Relaxed structures from a DFT study of these cases:
- Hf(NO3)4 adsorbed on a full inhibitor layer of acetic acid (bound by AcOH → C2H3O2* + ½ H2; 6.7 per nm²) on bare Cu(111)
- the reaction Hf(NO3)4 → HfN4O12* (with its ring open) at a full inhibitor layer of acetic acid (bound by AcOH → C2H3O2* + ½ H2; 6.7 per nm²) on bare Cu(111)
- Hf(NO3)4 adsorbed on a full inhibitor layer of acetic acid (bound by AcOH → C2H3O2* + ½ H2; 6.7 per nm²), less one molecule per cell, on bare Cu(111)
- the reaction Hf(NO3)4 → HfN4O12* (with its ring open) at a full inhibitor layer of acetic acid (bound by AcOH → C2H3O2* + ½ H2; 6.7 per nm²), less one molecule per cell, on bare Cu(111)
- the reaction [C2H3O2]* + Hf(NO3)4 → NO3* + [C2H3O2]Hf(NO3)3* at a full inhibitor layer of acetic acid (bound by AcOH → C2H3O2* + ½ H2; 6.7 per nm²), less one molecule per cell, on bare Cu(111)

They can include metastable forms and reference structures, such as a clean host or a free molecule. Learned potentials proposed many of the starting structures, and made any amorphous part.

A slab (C18Cu108H27HfN4O30), relaxed in r2SCAN+rVV10 with the first 54 atoms held:
188
Lattice="13.0813 0 0 -6.5407 11.3288 0 0 0 30" pbc="T T F"
Cu 2.907 0 6
Cu 7.267 0 6
Cu 11.628 0 6
Cu 0.727 1.259 6
Cu 5.087 1.259 6
Cu 9.448 1.259 6
Cu -1.454 2.518 6
Cu 2.907 2.518 6
Cu 7.267 2.518 6
Cu 0.727 3.776 6
Cu 5.087 3.776 6
Cu 9.448 3.776 6
Cu -1.454 5.035 6
Cu 2.907 5.035 6
Cu 7.267 5.035 6
Cu -3.634 6.294 6
Cu 0.727 6.294 6
Cu 5.087 6.294 6
Cu -1.454 7.553 6
Cu 2.907 7.553 6
Cu 7.267 7.553 6
Cu -3.634 8.811 6
Cu 0.727 8.811 6
Cu 5.087 8.811 6
Cu -5.814 10.07 6
Cu -1.453 10.07 6
Cu 2.907 10.07 6
Cu 1.454 0 8.056
Cu 5.814 0 8.056
Cu 10.174 0 8.056
Cu -0.727 1.259 8.056
Cu 3.634 1.259 8.056
Cu 7.994 1.259 8.056
Cu 1.454 2.518 8.056
Cu 5.814 2.518 8.056
Cu 10.174 2.518 8.056
Cu -0.727 3.776 8.056
Cu 3.634 3.776 8.056
Cu 7.994 3.776 8.056
Cu -2.907 5.035 8.056
Cu 1.454 5.035 8.056
Cu 5.814 5.035 8.056
Cu -0.727 6.294 8.056
Cu 3.634 6.294 8.056
Cu 7.994 6.294 8.056
Cu -2.907 7.553 8.056
Cu 1.454 7.553 8.056
Cu 5.814 7.553 8.056
Cu -5.087 8.811 8.056
Cu -0.727 8.811 8.056
Cu 3.634 8.811 8.056
Cu -2.907 10.07 8.056
Cu 1.454 10.07 8.056
Cu 5.814 10.07 8.056
Cu 8.712 0.001 10.148
Cu 6.534 1.241 10.107
Cu 2.157 1.258 10.142
Cu 10.886 1.253 10.138
Cu 4.323 2.495 10.129
Cu 8.714 2.494 10.108
Cu 6.529 3.737 10.082
Cu -2.174 3.763 10.112
Cu 2.173 3.761 10.134
Cu 0 5.012 10.123
Cu 4.34 5.023 10.087
Cu 8.705 5.005 10.105
Cu -2.177 6.283 10.111
Cu 2.171 6.272 10.099
Cu 6.524 6.266 10.082
Cu -0.025 7.528 10.096
Cu 8.727 7.532 10.098
Cu 4.368 7.568 10.057
Cu -2.203 8.804 10.148
Cu 2.174 8.794 10.094
Cu 6.56 8.784 10.079
Cu -0.001 10.03 10.094
Cu -4.373 10.055 10.108
Cu 4.34 10.078 10.106
Cu -2.179 11.318 10.098
Cu 6.527 11.327 10.131
Cu -0.025 2.477 10.19
Cu 5.094 1.298 12.128
Cu 7.273 2.478 12.143
Cu 0.708 3.738 12.142
Cu 5.054 3.779 12.076
Cu 9.393 3.769 12.117
Cu -1.403 5.02 12.141
Cu 7.219 4.983 12.109
Cu 9.43 6.241 12.088
Cu 0.744 6.276 12.128
Cu 5.068 6.327 12.059
Cu 7.263 7.459 12.091
Cu 2.967 7.564 12.067
Cu 0.753 8.727 12.111
Cu 5.114 8.832 12.056
Cu -1.435 10.035 12.128
Cu 2.872 10.05 12.146
Cu 7.267 10.051 12.106
Cu -3.608 11.292 12.074
Cu 0.692 11.276 12.133
Cu 11.564 0.034 12.161
Cu 9.372 1.205 12.243
Cu 2.899 2.513 12.221
Cu 2.902 5.038 12.16
Cu -1.478 7.56 12.163
Cu -3.672 8.77 12.183
Cu 0.716 1.2 12.276
Cu 11.603 2.506 12.26
O 10.06 2.594 13.543
O 6.216 9.41 13.708
O 6.018 4.451 13.766
O 4.241 7.232 13.774
O -0.4 10.559 13.844
O -3.24 5.687 13.946
O 0.904 7.325 13.879
O 0.787 3.768 14.047
N -2.044 5.199 14.013
O 7.439 7 13.994
O -3.514 11.187 13.98
O 5.319 1.288 14.093
O 3.08 5.371 14.127
O -1.272 7.73 14.147
O -4.02 8.544 14.087
O 2.526 9.696 14.057
O 0.956 0.674 14.208
O 2.778 2.743 14.172
O 4.908 11.146 14.168
O 7.515 2.945 14.352
C 5.56 10.15 14.533
C 5.647 0.181 14.567
O 8.741 0.479 14.63
C 6.51 3.668 14.645
C 3.704 6.361 14.55
C -0.139 7.478 14.612
C 8.28 7.71 14.624
C 2.039 0.221 14.675
C 1.782 3.324 14.69
C 2.304 10.568 14.928
O -1.631 4.923 15.109
Hf 9.409 2.337 15.479
O 11.676 2.269 15.652
H 4.793 3.927 15.813
C 5.835 3.655 15.968
C 3.868 6.557 16.023
H 5.501 8.623 15.971
C 5.633 9.702 15.953
C -1.038 11.239 16.024
O 8.801 4.376 16.087
C 0.004 7.288 16.091
C 8.389 7.551 16.105
C 2.212 0.114 16.16
C 1.728 3.493 16.177
H -1.433 10.233 16.163
H -0.432 6.316 16.331
H 4.932 6.519 16.264
H -3.704 7.146 16.319
H 3.502 7.546 16.294
H 1.22 9.457 16.328
H 6.639 9.902 16.319
C 2.109 10.084 16.331
H 5.924 2.681 16.431
H 1.307 4.47 16.41
H 1.046 7.296 16.398
H -3.783 10.533 16.4
H 4.853 0.644 16.488
H 2.819 0.963 16.476
H 7.642 6.867 16.497
H -0.061 11.307 16.501
N 11.65 1.431 16.604
H 1.047 2.745 16.586
H 2.711 3.373 16.627
H 6.322 4.38 16.624
H 3.337 5.793 16.583
H -0.574 8.036 16.633
H -4.762 8.52 16.596
H 2.947 9.45 16.609
H 4.921 10.208 16.594
H 1.269 0.175 16.687
O 10.492 0.905 16.793
O 7.921 1.752 16.864
H 1.991 10.88 17.055
N 9.48 4.425 17.189
O -0.484 1.155 17.291
O 10.153 3.369 17.381
O 9.471 5.36 17.928
N 7.706 1.905 18.179
O 7.621 3.04 18.608
O 7.557 0.88 18.817

A slab (C18Cu108H27O18), relaxed in r2SCAN+rVV10 with the first 54 atoms held:
171
Lattice="13.0813 0 0 -6.5407 11.3288 0 0 0 25" pbc="T T F"
Cu 2.907 0 6
Cu 7.267 0 6
Cu 11.628 0 6
Cu 0.727 1.259 6
Cu 5.087 1.259 6
Cu 9.448 1.259 6
Cu -1.454 2.518 6
Cu 2.907 2.518 6
Cu 7.267 2.518 6
Cu 0.727 3.776 6
Cu 5.087 3.776 6
Cu 9.448 3.776 6
Cu -1.454 5.035 6
Cu 2.907 5.035 6
Cu 7.267 5.035 6
Cu -3.634 6.294 6
Cu 0.727 6.294 6
Cu 5.087 6.294 6
Cu -1.454 7.553 6
Cu 2.907 7.553 6
Cu 7.267 7.553 6
Cu -3.634 8.811 6
Cu 0.727 8.811 6
Cu 5.087 8.811 6
Cu -5.814 10.07 6
Cu -1.453 10.07 6
Cu 2.907 10.07 6
Cu 1.454 0 8.056
Cu 5.814 0 8.056
Cu 10.174 0 8.056
Cu -0.727 1.259 8.056
Cu 3.634 1.259 8.056
Cu 7.994 1.259 8.056
Cu 1.454 2.518 8.056
Cu 5.814 2.518 8.056
Cu 10.174 2.518 8.056
Cu -0.727 3.776 8.056
Cu 3.634 3.776 8.056
Cu 7.994 3.776 8.056
Cu -2.907 5.035 8.056
Cu 1.454 5.035 8.056
Cu 5.814 5.035 8.056
Cu -0.727 6.294 8.056
Cu 3.634 6.294 8.056
Cu 7.994 6.294 8.056
Cu -2.907 7.553 8.056
Cu 1.454 7.553 8.056
Cu 5.814 7.553 8.056
Cu -5.087 8.811 8.056
Cu -0.727 8.811 8.056
Cu 3.634 8.811 8.056
Cu -2.907 10.07 8.056
Cu 1.454 10.07 8.056
Cu 5.814 10.07 8.056
Cu 6.514 1.24 10.114
Cu 10.886 1.22 10.113
Cu 0.018 2.499 10.122
Cu 8.702 2.478 10.076
Cu 6.499 3.75 10.078
Cu 10.898 3.752 10.054
Cu 0.001 5.022 10.094
Cu 4.349 5.016 10.14
Cu 8.705 5.012 10.068
Cu -2.207 6.288 10.084
Cu 2.165 6.262 10.085
Cu 6.538 6.264 10.097
Cu -0.033 7.541 10.088
Cu 4.371 7.536 10.071
Cu -4.349 7.559 10.086
Cu -2.192 8.814 10.147
Cu 2.158 8.789 10.091
Cu 6.558 8.791 10.088
Cu -4.375 10.072 10.145
Cu -0.007 10.051 10.125
Cu 4.346 10.054 10.118
Cu -2.201 11.319 10.149
Cu 2.176 11.295 10.096
Cu 6.531 11.324 10.132
Cu 2.171 1.265 10.159
Cu 4.333 2.492 10.191
Cu 2.184 3.773 10.165
Cu 2.941 7.52 12.039
Cu 9.424 1.246 12.14
Cu 7.257 2.51 12.073
Cu 11.58 2.511 12.082
Cu 9.485 3.732 12.059
Cu -1.512 4.991 12.061
Cu 7.262 4.962 12.075
Cu 9.415 6.22 12.103
Cu 0.701 6.288 12.093
Cu 5.141 6.317 12.129
Cu -1.533 7.471 12.127
Cu 7.307 7.495 12.087
Cu 0.711 8.749 12.139
Cu 5.104 8.775 12.077
Cu 2.887 9.957 12.148
Cu 7.218 10.035 12.146
Cu 0.749 11.313 12.11
Cu 2.878 0.016 12.167
Cu 11.552 0.012 12.173
Cu 5.097 1.244 12.215
Cu 0.663 1.258 12.2
Cu 0.643 3.804 12.155
Cu 5.054 3.785 12.189
Cu 2.91 5.096 12.202
Cu -3.641 8.828 12.178
Cu -1.417 10.033 12.167
Cu 2.86 2.571 12.26
O 7.536 3.65 13.783
O 8.323 6.656 13.824
O 0.721 7.493 13.849
O 8.354 0.634 13.872
O 6.397 9.427 13.917
O 2.732 0.025 14.108
O 0.69 4.066 14.089
O 3.054 5.849 14.091
O 5.138 6.674 14.082
O -1.455 7.059 14.099
O -1.064 10.113 14.097
O 0.729 1.026 14.16
O 5.356 1.026 14.166
O 2.662 2.992 14.196
O 5.347 3.853 14.175
O -3.793 8.644 14.164
O 2.483 9.847 14.152
O 4.9 11.074 14.151
C 6.519 3.724 14.569
C -0.314 7.28 14.567
C -4.287 7.583 14.583
C 5.571 10.121 14.603
C 2.172 10.972 14.602
C 1.721 0.472 14.706
C 1.681 3.585 14.713
C 4.099 6.261 14.667
C -1.172 11.22 14.705
C 6.816 3.678 16.037
C 5.361 9.704 16.031
C -0.15 7.29 16.057
C 8.724 7.318 16.057
H 4.454 9.096 16.051
C 2.234 11.234 16.078
C 1.7 0.311 16.204
H 7.6 2.947 16.228
C 1.644 3.738 16.21
C 4.108 6.246 16.172
C -1.297 11.134 16.202
H 9.714 0.429 16.267
H 7.196 4.658 16.337
H 9.299 6.416 16.274
H 7.686 7.125 16.333
H 0.894 7.416 16.332
H 7.96 0.559 16.381
H 1.538 4.796 16.449
H 6.196 9.108 16.391
H -4.69 10.585 16.442
H -2.22 10.594 16.418
H 4.057 5.206 16.496
H -0.547 6.361 16.468
H -0.746 8.113 16.457
H 0.762 0.663 16.625
H 2.531 0.871 16.634
H 0.763 3.221 16.594
H 5.917 3.45 16.605
H 5.013 6.705 16.562
H 3.227 6.759 16.557
H -3.96 8.156 16.625
H 2.222 10.306 16.647
H -0.472 10.554 16.616
H 5.211 0.795 16.653
H 2.543 3.337 16.672
H 5.2 10.572 16.667

A slab (C18Cu108H27O18), relaxed in r2SCAN+rVV10 with the first 54 atoms held:
171
Lattice="13.0813 0 0 -6.5407 11.3288 0 0 0 25" pbc="T T F"
Cu 2.907 0 6
Cu 7.267 0 6
Cu 11.628 0 6
Cu 0.727 1.259 6
Cu 5.087 1.259 6
Cu 9.448 1.259 6
Cu -1.454 2.518 6
Cu 2.907 2.518 6
Cu 7.267 2.518 6
Cu 0.727 3.776 6
Cu 5.087 3.776 6
Cu 9.448 3.776 6
Cu -1.454 5.035 6
Cu 2.907 5.035 6
Cu 7.267 5.035 6
Cu -3.634 6.294 6
Cu 0.727 6.294 6
Cu 5.087 6.294 6
Cu -1.454 7.553 6
Cu 2.907 7.553 6
Cu 7.267 7.553 6
Cu -3.634 8.811 6
Cu 0.727 8.811 6
Cu 5.087 8.811 6
Cu -5.814 10.07 6
Cu -1.453 10.07 6
Cu 2.907 10.07 6
Cu 1.454 0 8.056
Cu 5.814 0 8.056
Cu 10.174 0 8.056
Cu -0.727 1.259 8.056
Cu 3.634 1.259 8.056
Cu 7.994 1.259 8.056
Cu 1.454 2.518 8.056
Cu 5.814 2.518 8.056
Cu 10.174 2.518 8.056
Cu -0.727 3.776 8.056
Cu 3.634 3.776 8.056
Cu 7.994 3.776 8.056
Cu -2.907 5.035 8.056
Cu 1.454 5.035 8.056
Cu 5.814 5.035 8.056
Cu -0.727 6.294 8.056
Cu 3.634 6.294 8.056
Cu 7.994 6.294 8.056
Cu -2.907 7.553 8.056
Cu 1.454 7.553 8.056
Cu 5.814 7.553 8.056
Cu -5.087 8.811 8.056
Cu -0.727 8.811 8.056
Cu 3.634 8.811 8.056
Cu -2.907 10.07 8.056
Cu 1.454 10.07 8.056
Cu 5.814 10.07 8.056
Cu 6.52 1.249 10.081
Cu 10.883 1.234 10.087
Cu 0.018 2.488 10.113
Cu 4.35 2.491 10.14
Cu 8.724 2.504 10.087
Cu 2.183 3.737 10.089
Cu 6.543 3.742 10.085
Cu 10.889 3.771 10.103
Cu 0.005 5.006 10.088
Cu 4.352 5.021 10.102
Cu 8.69 5.006 10.089
Cu -2.182 6.281 10.07
Cu 2.165 6.299 10.102
Cu 6.516 6.286 10.132
Cu -0.02 7.531 10.074
Cu 8.689 7.561 10.086
Cu -2.205 8.803 10.148
Cu 2.188 8.807 10.086
Cu 4.351 10.033 10.118
Cu -0.033 10.057 10.059
Cu -6.52 11.303 10.13
Cu -2.206 11.312 10.143
Cu 2.184 11.311 10.091
Cu 2.18 1.247 10.163
Cu 4.346 7.536 10.163
Cu 6.53 8.791 10.162
Cu -4.375 10.054 10.178
Cu 9.44 6.26 11.999
Cu 0.698 8.803 12.024
Cu 0.718 11.276 12.023
Cu 11.604 0.008 12.078
Cu 9.48 1.254 12.145
Cu 7.316 2.437 12.099
Cu 11.624 2.485 12.077
Cu 0.718 3.732 12.118
Cu 5.125 3.744 12.094
Cu 9.465 3.793 12.149
Cu -1.472 4.947 12.115
Cu 2.88 5.039 12.054
Cu 7.266 4.982 12.121
Cu 0.7 6.315 12.102
Cu -1.476 7.554 12.127
Cu 5.131 1.233 12.171
Cu 0.695 1.256 12.215
Cu 2.967 2.524 12.212
Cu 5.005 6.287 12.19
Cu 7.26 7.477 12.185
Cu 2.825 7.566 12.183
Cu -3.645 8.763 12.199
Cu 5.05 8.81 12.186
Cu -1.434 10.037 12.175
Cu 7.226 10.038 12.227
Cu 2.87 10.091 12.162
Cu -3.641 11.312 12.194
O -0.882 6.187 13.551
O 1.66 4.66 13.742
O 6.271 4.207 13.802
O 8.424 1.756 13.87
O 2.793 0.145 14.126
O 5.505 1.099 14.098
O 9.282 3.804 14.139
O 7.688 6.989 14.102
O 2.399 7.795 14.116
O -3.442 8.099 14.072
O 5.093 8.843 14.146
O 2.511 10.041 14.106
O -1.004 10.179 14.097
O 0.873 1.312 14.17
O 3.161 3.079 14.217
O 4.892 5.927 14.175
O 7.098 9.828 14.193
C 8.841 2.727 14.597
C 2.383 3.987 14.572
C 5.622 5.001 14.58
C 8.764 7.384 14.639
C 1.845 0.721 14.722
C 2.478 8.922 14.687
C 6.103 9.291 14.747
C -0.961 11.308 14.67
C -0.871 5.903 14.861
O -1.135 4.799 15.283
H -0.942 7.985 15.371
H 0.615 7.188 15.562
C -0.46 7.066 15.71
C 2.237 4.38 16.007
C 5.769 4.734 16.045
H 9.553 5.945 15.957
C 9.053 6.915 16.038
C 8.796 2.516 16.08
H 2.492 5.439 16.09
C 1.913 0.73 16.224
H 5.424 3.716 16.242
C 2.49 8.943 16.193
C -0.743 11.307 16.158
H 9.333 1.596 16.317
H 1.187 4.27 16.287
H 6.829 4.778 16.301
C 6.111 9.197 16.25
H 0.337 11.303 16.332
H 7.757 2.373 16.383
H 2.763 1.349 16.518
H -3.362 7.607 16.549
H 1.468 9.096 16.55
H 3.099 9.772 16.546
H 5.38 0.877 16.607
H 9.24 3.356 16.608
H 5.205 5.45 16.637
H 8.128 6.78 16.597
H 2.859 7.998 16.588
H 5.514 8.348 16.577
H 7.13 9.122 16.622
H -1.172 10.413 16.609
H -4.436 11.046 16.578
H 1 1.127 16.661
H 2.874 3.784 16.654
H 5.671 10.111 16.657
H -0.667 6.863 16.759

A slab (C18Cu108H27HfN4O30), relaxed in r2SCAN+rVV10 with the first 54 atoms held:
188
Lattice="13.0813 0 0 -6.5407 11.3288 0 0 0 30" pbc="T T F"
Cu 2.907 0 6
Cu 7.267 0 6
Cu 11.628 0 6
Cu 0.727 1.259 6
Cu 5.087 1.259 6
Cu 9.448 1.259 6
Cu -1.454 2.518 6
Cu 2.907 2.518 6
Cu 7.267 2.518 6
Cu 0.727 3.776 6
Cu 5.087 3.776 6
Cu 9.448 3.776 6
Cu -1.454 5.035 6
Cu 2.907 5.035 6
Cu 7.267 5.035 6
Cu -3.634 6.294 6
Cu 0.727 6.294 6
Cu 5.087 6.294 6
Cu -1.454 7.553 6
Cu 2.907 7.553 6
Cu 7.267 7.553 6
Cu -3.634 8.811 6
Cu 0.727 8.811 6
Cu 5.087 8.811 6
Cu -5.814 10.07 6
Cu -1.453 10.07 6
Cu 2.907 10.07 6
Cu 1.454 0 8.056
Cu 5.814 0 8.056
Cu 10.174 0 8.056
Cu -0.727 1.259 8.056
Cu 3.634 1.259 8.056
Cu 7.994 1.259 8.056
Cu 1.454 2.518 8.056
Cu 5.814 2.518 8.056
Cu 10.174 2.518 8.056
Cu -0.727 3.776 8.056
Cu 3.634 3.776 8.056
Cu 7.994 3.776 8.056
Cu -2.907 5.035 8.056
Cu 1.454 5.035 8.056
Cu 5.814 5.035 8.056
Cu -0.727 6.294 8.056
Cu 3.634 6.294 8.056
Cu 7.994 6.294 8.056
Cu -2.907 7.553 8.056
Cu 1.454 7.553 8.056
Cu 5.814 7.553 8.056
Cu -5.087 8.811 8.056
Cu -0.727 8.811 8.056
Cu 3.634 8.811 8.056
Cu -2.907 10.07 8.056
Cu 1.454 10.07 8.056
Cu 5.814 10.07 8.056
Cu -0.012 7.532 10.045
Cu 6.518 1.241 10.075
Cu 10.901 1.244 10.129
Cu 4.344 2.487 10.145
Cu 8.731 2.507 10.08
Cu 2.163 3.734 10.091
Cu 6.541 3.743 10.083
Cu 10.892 3.755 10.149
Cu -0.02 4.986 10.101
Cu 4.365 5.012 10.08
Cu 8.687 5.007 10.09
Cu -2.193 6.263 10.06
Cu 2.183 6.286 10.074
Cu 6.516 6.286 10.128
Cu 4.345 7.542 10.149
Cu 8.689 7.563 10.081
Cu -2.22 8.819 10.111
Cu 2.193 8.802 10.084
Cu -0.024 10.049 10.058
Cu -2.199 11.31 10.136
Cu 2.189 11.311 10.09
Cu 2.177 1.245 10.151
Cu 0.001 2.488 10.163
Cu 6.527 8.794 10.152
Cu -4.385 10.055 10.17
Cu 4.359 10.062 10.15
Cu 6.54 11.309 10.173
Cu 2.894 5.034 12.025
Cu 0.697 6.293 12.037
Cu 9.441 6.273 12.003
Cu -1.442 7.519 12.033
Cu 0.688 8.758 12.033
Cu 0.703 11.26 12.028
Cu 9.425 1.258 12.112
Cu 7.284 2.436 12.069
Cu 5.119 3.741 12.096
Cu 7.245 4.986 12.131
Cu 2.844 10.056 12.15
Cu 11.59 0.021 12.189
Cu 5.117 1.226 12.181
Cu 0.76 1.253 12.212
Cu -1.46 2.529 12.173
Cu 2.938 2.553 12.205
Cu 0.724 3.811 12.17
Cu 9.424 3.812 12.154
Cu -1.471 5.076 12.172
Cu 5.005 6.279 12.171
Cu 2.817 7.524 12.177
Cu 7.262 7.479 12.169
Cu -3.615 8.749 12.197
Cu 5.047 8.788 12.168
Cu -1.424 10.006 12.161
Cu 7.244 10.016 12.226
Cu -3.612 11.295 12.167
O 8.399 1.705 13.828
O 6.165 4.169 13.823
O 2.897 0.005 14.104
O 5.501 1.066 14.111
O 3.083 3.239 14.111
O 9.038 3.826 14.132
O 1.092 4.276 14.071
O 4.863 5.958 14.141
O 7.721 6.944 14.056
O 2.42 7.712 14.11
O -3.439 8.107 14.087
O 5.102 8.781 14.105
O 2.414 9.958 14.07
O -0.925 10.15 14.064
O 11.388 0.264 14.186
O 1.023 1.228 14.159
O 11.603 2.45 14.167
O -1.677 5.22 14.181
O 7.111 9.759 14.176
C 8.643 2.725 14.572
C 5.558 5.018 14.576
C 8.769 7.372 14.627
C 1.957 0.582 14.712
C 2.129 3.856 14.662
C 2.427 8.848 14.671
C 6.091 9.258 14.723
C -0.951 11.267 14.666
N 11.554 1.358 14.8
H -0.993 7.703 14.781
H 0.529 6.803 14.852
C -1.182 5.634 15.21
C -0.452 6.923 15.326
O 11.641 1.358 16.024
C 8.426 2.528 16.039
H 9.174 5.836 16.001
C 8.994 6.913 16.04
C 2.199 4.126 16.139
C 5.729 4.839 16.052
C 1.986 0.535 16.213
H 7.38 2.26 16.193
C 2.398 8.885 16.173
C 6.03 9.254 16.223
C -0.818 11.226 16.162
H 5.486 3.81 16.319
O -1.298 4.915 16.329
H 6.779 5.001 16.297
H 2.054 5.194 16.316
H 9.038 1.693 16.383
H -0.316 7.229 16.361
H 0.246 11.156 16.406
H -3.239 7.42 16.497
H 1.364 9.018 16.5
H 2.974 9.736 16.533
H 5.518 10.171 16.529
H -4.186 10.893 16.54
H 1.002 0.74 16.629
H 5.32 0.803 16.611
H 2.688 1.296 16.565
H 8.671 3.424 16.603
H 1.383 3.585 16.622
H 3.144 3.804 16.565
H 5.108 5.54 16.604
H 8.097 7.071 16.638
H 2.781 7.956 16.59
H 5.46 8.398 16.578
H -1.32 10.345 16.559
H 7.029 9.266 16.654
Hf -1.374 4.501 18.217
O 10.729 2.546 18.431
O -0.212 2.721 18.542
N 11.84 1.913 18.599
O 9.655 5.083 18.583
O -1.094 6.676 18.617
O 11.932 0.753 18.799
O 0.512 5.271 18.901
N 0.145 6.528 18.936
O 0.884 7.417 19.212
N 9.744 5.036 19.885
O -2.159 4.709 20.289
O 8.831 5.275 20.603

A slab (C18Cu108H27HfN4O30), relaxed in r2SCAN+rVV10 with the first 54 atoms held:
188
Lattice="13.0813 0 0 -6.5407 11.3288 0 0 0 30" pbc="T T F"
Cu 2.907 0 6
Cu 7.267 0 6
Cu 11.628 0 6
Cu 0.727 1.259 6
Cu 5.087 1.259 6
Cu 9.448 1.259 6
Cu -1.454 2.518 6
Cu 2.907 2.518 6
Cu 7.267 2.518 6
Cu 0.727 3.776 6
Cu 5.087 3.776 6
Cu 9.448 3.776 6
Cu -1.454 5.035 6
Cu 2.907 5.035 6
Cu 7.267 5.035 6
Cu -3.634 6.294 6
Cu 0.727 6.294 6
Cu 5.087 6.294 6
Cu -1.454 7.553 6
Cu 2.907 7.553 6
Cu 7.267 7.553 6
Cu -3.634 8.811 6
Cu 0.727 8.811 6
Cu 5.087 8.811 6
Cu -5.814 10.07 6
Cu -1.453 10.07 6
Cu 2.907 10.07 6
Cu 1.454 0 8.056
Cu 5.814 0 8.056
Cu 10.174 0 8.056
Cu -0.727 1.259 8.056
Cu 3.634 1.259 8.056
Cu 7.994 1.259 8.056
Cu 1.454 2.518 8.056
Cu 5.814 2.518 8.056
Cu 10.174 2.518 8.056
Cu -0.727 3.776 8.056
Cu 3.634 3.776 8.056
Cu 7.994 3.776 8.056
Cu -2.907 5.035 8.056
Cu 1.454 5.035 8.056
Cu 5.814 5.035 8.056
Cu -0.727 6.294 8.056
Cu 3.634 6.294 8.056
Cu 7.994 6.294 8.056
Cu -2.907 7.553 8.056
Cu 1.454 7.553 8.056
Cu 5.814 7.553 8.056
Cu -5.087 8.811 8.056
Cu -0.727 8.811 8.056
Cu 3.634 8.811 8.056
Cu -2.907 10.07 8.056
Cu 1.454 10.07 8.056
Cu 5.814 10.07 8.056
Cu -0.009 7.537 10.048
Cu 2.179 1.244 10.146
Cu 6.524 1.24 10.064
Cu 10.919 1.239 10.09
Cu 4.354 2.487 10.137
Cu 8.736 2.525 10.07
Cu 2.176 3.733 10.092
Cu 6.527 3.767 10.061
Cu -0.011 4.991 10.096
Cu 4.341 5.016 10.107
Cu 8.698 5.023 10.125
Cu -2.194 6.253 10.078
Cu 2.185 6.287 10.082
Cu 6.505 6.282 10.129
Cu 8.681 7.539 10.086
Cu -2.213 8.8 10.086
Cu 2.193 8.802 10.088
Cu -0.019 10.066 10.081
Cu -2.203 11.3 10.128
Cu 2.162 11.299 10.092
Cu 0.002 2.487 10.158
Cu 10.893 3.76 10.16
Cu 4.345 7.541 10.157
Cu 6.526 8.79 10.153
Cu -4.388 10.057 10.155
Cu 4.352 10.059 10.15
Cu 6.541 11.304 10.169
Cu 9.421 1.265 12.031
Cu 7.297 2.481 12.014
Cu 0.69 6.317 12.039
Cu -1.421 7.511 12.034
Cu 0.69 8.788 12.04
Cu 7.249 0.01 12.12
Cu 5.121 1.212 12.145
Cu 5.118 3.728 12.105
Cu 0.74 3.753 12.143
Cu 2.857 5.036 12.071
Cu 7.236 4.983 12.131
Cu 9.459 6.266 12.072
Cu -3.65 8.766 12.117
Cu -1.449 9.966 12.136
Cu 11.584 0.015 12.167
Cu 0.766 1.244 12.201
Cu 2.981 2.508 12.203
Cu 11.611 2.503 12.166
Cu 9.406 3.756 12.205
Cu -1.43 5.044 12.174
Cu 4.98 6.263 12.194
Cu 7.216 7.452 12.177
Cu 2.818 7.557 12.181
Cu 5.043 8.79 12.174
Cu 7.25 10.008 12.226
Cu 2.828 10.092 12.161
Cu -3.605 11.284 12.181
O 6.204 4.145 13.822
O 1.679 4.592 13.807
O -3.393 7.519 13.752
O 6.099 0.673 13.898
O 2.939 0.096 14.127
O 11.394 0.222 14.148
O 1.028 1.267 14.137
O 9.149 4.238 14.125
O -1.282 5.094 14.116
O 2.486 7.757 14.114
O 5.139 8.798 14.103
O -1.156 9.894 14.107
O 2.368 9.998 14.079
O 11.543 2.414 14.153
O 3.253 3.054 14.18
O 4.856 5.892 14.167
O 7.557 7.001 14.155
O 7.149 9.778 14.18
H 8.931 1.608 14.413
C 2.464 3.936 14.591
C 5.608 4.991 14.593
C 8.7 7.308 14.557
C -0.805 10.991 14.603
C 1.976 0.663 14.717
C 2.44 8.886 14.682
C 6.119 9.287 14.728
N 11.527 1.312 14.778
H 0.605 6.901 14.872
H -1.014 7.606 14.927
H 7.535 2.267 15.225
C 9.156 3.598 15.196
C -0.914 5.496 15.228
C 8.626 2.203 15.281
C -0.355 6.87 15.396
O 11.6 1.304 15.995
C 2.386 4.288 16.041
C -4.091 7.495 16.003
C 5.868 4.848 16.059
H 2.453 5.372 16.142
C -0.779 11.158 16.089
C 1.979 0.659 16.217
H 8.926 1.71 16.203
H 6.929 5.031 16.243
H -3.979 8.57 16.171
C 2.417 8.922 16.183
C 6.025 9.313 16.224
O 9.523 4.159 16.29
O -0.977 4.736 16.269
H -3.138 7.038 16.252
H 6.78 0.061 16.408
H 5.135 0.683 16.353
H 5.662 3.823 16.37
H 1.409 3.983 16.424
H -0.19 7.125 16.439
H 1.38 9.007 16.517
H 2.955 9.797 16.543
H 5.406 10.173 16.497
H 0.976 0.813 16.61
H 2.614 1.48 16.558
H 3.173 3.803 16.613
H 5.271 5.549 16.636
H 8.199 7.104 16.637
H 2.839 8.01 16.598
H 5.537 8.408 16.583
H -1.135 10.263 16.593
H -4.132 11.059 16.591
H 6.998 9.438 16.687
Hf -2.213 4.279 17.851
O 10.246 2.179 18.294
O -2.219 6.431 18.255
O -0.772 2.747 18.409
N 11.446 1.793 18.544
O 8.857 4.601 18.733
N -1.008 6.508 18.741
O -0.435 5.385 18.829
O 11.739 0.685 18.857
O -0.515 7.557 19.04
N 9.245 4.52 19.963
O 10.511 4.313 20.065
O 8.511 4.625 20.893
